Relaxed structures from a DFT study of gaseous MoO2Cl(NMe2); name: chloro(dimethylamido)dioxomolybdenum

They can include metastable forms and fragments. An ion may have rearranged or come apart. Learned potentials proposed many of the starting structures.

The cation of MoO2Cl(NMe2) (2 C, 1 Cl, 6 H, 1 Mo, 1 N and 2 O atoms, charge +1, doublet), relaxed in ωB97X-D3(BJ):
13
pbc="F F F"
Mo -0.38 1.154 1.423
O 0.953 2.11 1.592
O -0.494 0.201 2.765
Cl -2.233 2.283 0.981
C 1.002 0.226 -1.182
N 0.058 -0.142 -0.156
C -0.565 -1.44 -0.248
H 0.778 -0.286 -2.13
H 1.035 1.317 -1.311
H 2.006 -0.097 -0.835
H -1.139 -1.676 0.657
H -1.232 -1.444 -1.132
H 0.212 -2.207 -0.424

The anion of MoO2Cl(NMe2) (2 C, 1 Cl, 6 H, 1 Mo, 1 N and 2 O atoms, charge -1, doublet), relaxed in ωB97X-D3(BJ):
13
pbc="F F F"
Mo -0.996 -1.474 -0.556
O -2.461 -0.974 -1.293
O -1.15 -2.485 0.819
Cl 0.598 -2.295 -2.127
C -0.569 1.03 0.941
N 0.026 0.15 -0.034
C 1.405 0.48 -0.295
H -1.629 0.774 1.098
H -0.529 2.093 0.617
H -0.062 0.969 1.931
H 2.033 0.408 0.621
H 1.509 1.522 -0.673
H 1.828 -0.197 -1.049
